Relaxed point defects in DyCu5Ga7 (Imm2)

Each is one defect in a periodic cell, named by the atoms that it adds and removes. Nearby atoms may have rearranged, and its site needn't be the most stable one. Unless it was free, the lattice is the bulk crystal's, which may come from another functional.

One Dy vacancy (Cu20Dy3Ga28), relaxed in r2SCAN:
51
Lattice="5.1764 0 -8.4888 5.1764 0 8.4888 -5.1764 -8.693 0" pbc="T T T"
Ga 2.588 -4.347 -7.214
Cu 1.324 -6.525 -6.37
Cu 3.853 -2.168 -6.37
Ga 5.176 0 -5.686
Ga 0 -6.102 -4.314
Ga 5.176 -2.591 -4.314
Ga 2.597 -7.342 -4.188
Dy 2.588 -4.347 -4.249
Ga 2.579 -1.351 -4.188
Ga 5.176 0 -2.997
Ga 5.176 -4.354 -2.272
Ga 0 -4.339 -2.272
Cu 3.882 -6.49 -2.171
Cu 1.295 -2.203 -2.171
Cu -1.284 -6.508 -2.121
Cu 1.284 -6.508 -2.121
Cu 3.892 -2.185 -2.121
Cu 6.461 -2.185 -2.121
Cu 2.61 0 -2.024
Cu 7.743 0 -2.024
Ga 2.588 -4.347 -1.257
Ga -2.67 -7.054 -0.09
Ga 2.67 -7.054 -0.09
Ga 2.506 -1.639 -0.09
Ga 7.846 -1.639 -0.09
Ga 5.176 -5.943 0.045
Ga 0 -2.75 0.045
Dy 5.176 0 -0.011
Ga 0 -5.646 0.06
Ga 5.176 -3.047 0.06
Ga 2.588 -4.347 1.275
Ga 2.59 0 1.959
Ga 7.763 0 1.959
Cu -1.305 -6.526 2.071
Cu 1.305 -6.526 2.071
Cu 3.853 -6.525 2.119
Cu 1.324 -2.168 2.119
Cu 3.871 -2.167 2.071
Cu 6.481 -2.167 2.071
Cu 5.176 -4.367 2.248
Cu 0 -4.326 2.248
Ga 5.176 0 3.034
Ga 0 -6.098 4.157
Dy 2.588 -4.347 4.24
Ga 5.176 -2.595 4.157
Ga 2.579 -7.342 4.301
Ga 2.597 -1.351 4.301
Ga 5.176 0 5.786
Cu 1.295 -6.49 6.318
Cu 3.882 -2.203 6.318
Ga 2.588 -4.347 7.232

One Cu vacancy (Cu19Dy4Ga28), relaxed in r2SCAN:
51
Lattice="5.1764 0 -8.4888 5.1764 0 8.4888 -5.1764 -8.693 0" pbc="T T T"
Ga 2.594 -4.358 -7.201
Cu 1.299 -6.53 -6.389
Cu 3.859 -2.163 -6.389
Ga 5.163 -0.002 -5.523
Ga 0.034 -6.116 -4.279
Dy 2.594 -4.333 -4.264
Ga 5.179 -2.574 -4.319
Ga 2.604 -1.327 -4.186
Ga 2.497 -7.314 -4.102
Ga 0.046 -8.659 -2.922
Ga 0.102 -4.442 -2.283
Ga 5.177 -4.347 -2.311
Cu 3.884 -6.502 -2.157
Cu 1.276 -2.182 -2.155
Cu -1.238 -6.528 -2.133
Cu 3.89 -2.19 -2.148
Cu 6.456 -2.177 -2.141
Cu -2.583 -8.691 -1.958
Cu 2.575 -8.685 -1.969
Ga 2.595 -4.374 -1.296
Ga 2.481 -6.901 -0.192
Ga -2.586 -6.953 -0.079
Ga 2.583 -1.76 -0.078
Ga 7.765 -1.743 -0.085
Dy 5.157 -8.683 -0.01
Ga 0.001 -5.706 0.04
Dy 5.166 -0.019 0.01
Ga 5.154 -5.693 0.06
Ga -0.013 -3.006 0.059
Ga 5.168 -3.016 0.053
Ga 2.594 -4.346 1.295
Ga 2.587 -8.673 1.916
Ga -2.588 -8.682 1.978
Cu -1.312 -6.528 2.098
Cu 1.306 -6.531 2.083
Cu 3.866 -6.532 2.097
Cu 1.308 -2.16 2.093
Cu 6.481 -2.156 2.1
Cu 3.879 -2.148 2.097
Cu 0.001 -4.346 2.275
Cu 5.17 -4.349 2.28
Ga -0.009 -8.684 2.976
Ga -0.009 -6.105 4.161
Dy 2.598 -4.35 4.235
Ga 5.177 -2.618 4.175
Ga 2.612 -7.348 4.31
Ga 2.599 -1.335 4.318
Ga -0.025 -8.689 5.546
Cu 1.29 -6.502 6.335
Cu 3.904 -2.246 6.34
Ga 2.611 -4.358 7.202

One Ga vacancy (Cu20Dy4Ga27), relaxed in r2SCAN:
51
Lattice="5.1764 0 -8.4888 5.1764 0 8.4888 -5.1764 -8.693 0" pbc="T T T"
Ga 2.574 -4.347 -7.208
Cu 3.884 -2.158 -6.421
Cu 1.294 -6.528 -6.343
Ga 0 -8.645 -5.495
Dy 2.659 -4.347 -4.269
Ga 5.176 -2.572 -4.327
Ga 2.531 -7.338 -4.184
Ga 0 -5.835 -4.195
Ga 2.531 -1.355 -4.184
Ga 0 -8.676 -2.943
Ga 5.176 -4.347 -2.281
Cu -1.266 -6.485 -2.152
Cu 1.266 -6.485 -2.152
Cu 3.887 -6.505 -2.158
Cu 1.266 -2.208 -2.152
Cu 3.887 -2.188 -2.158
Cu 6.465 -2.188 -2.158
Cu 2.588 0 -1.964
Cu 7.765 0 -1.964
Ga 2.396 -4.347 -1.327
Ga -2.597 -6.924 -0.081
Ga 2.597 -6.924 -0.081
Ga 0 -5.635 -0.054
Ga 0 -3.058 -0.054
Ga 2.597 -1.769 -0.081
Ga 7.755 -1.769 -0.081
Dy 0 -8.664 -0.002
Dy 0 -0.029 -0.002
Ga 5.176 -5.693 0.063
Ga 5.176 -3 0.063
Ga 2.603 -4.347 1.281
Ga 2.588 0 1.931
Ga 7.765 0 1.931
Cu -1.293 -6.535 2.068
Cu 1.293 -6.535 2.068
Cu 3.883 -6.528 2.146
Cu 1.293 -2.158 2.068
Cu 3.883 -2.165 2.146
Cu 6.47 -2.165 2.146
Cu 0 -4.347 2.265
Cu 5.176 -4.347 2.265
Ga 5.176 -0.048 2.994
Ga 0 -6.121 4.162
Dy 2.518 -4.347 4.22
Ga 2.645 -7.338 4.305
Ga 5.176 -2.858 4.293
Ga 2.645 -1.355 4.305
Ga 5.176 -0.017 5.546
Cu 1.289 -6.505 6.331
Cu 3.911 -2.208 6.337
Ga 2.78 -4.347 7.162
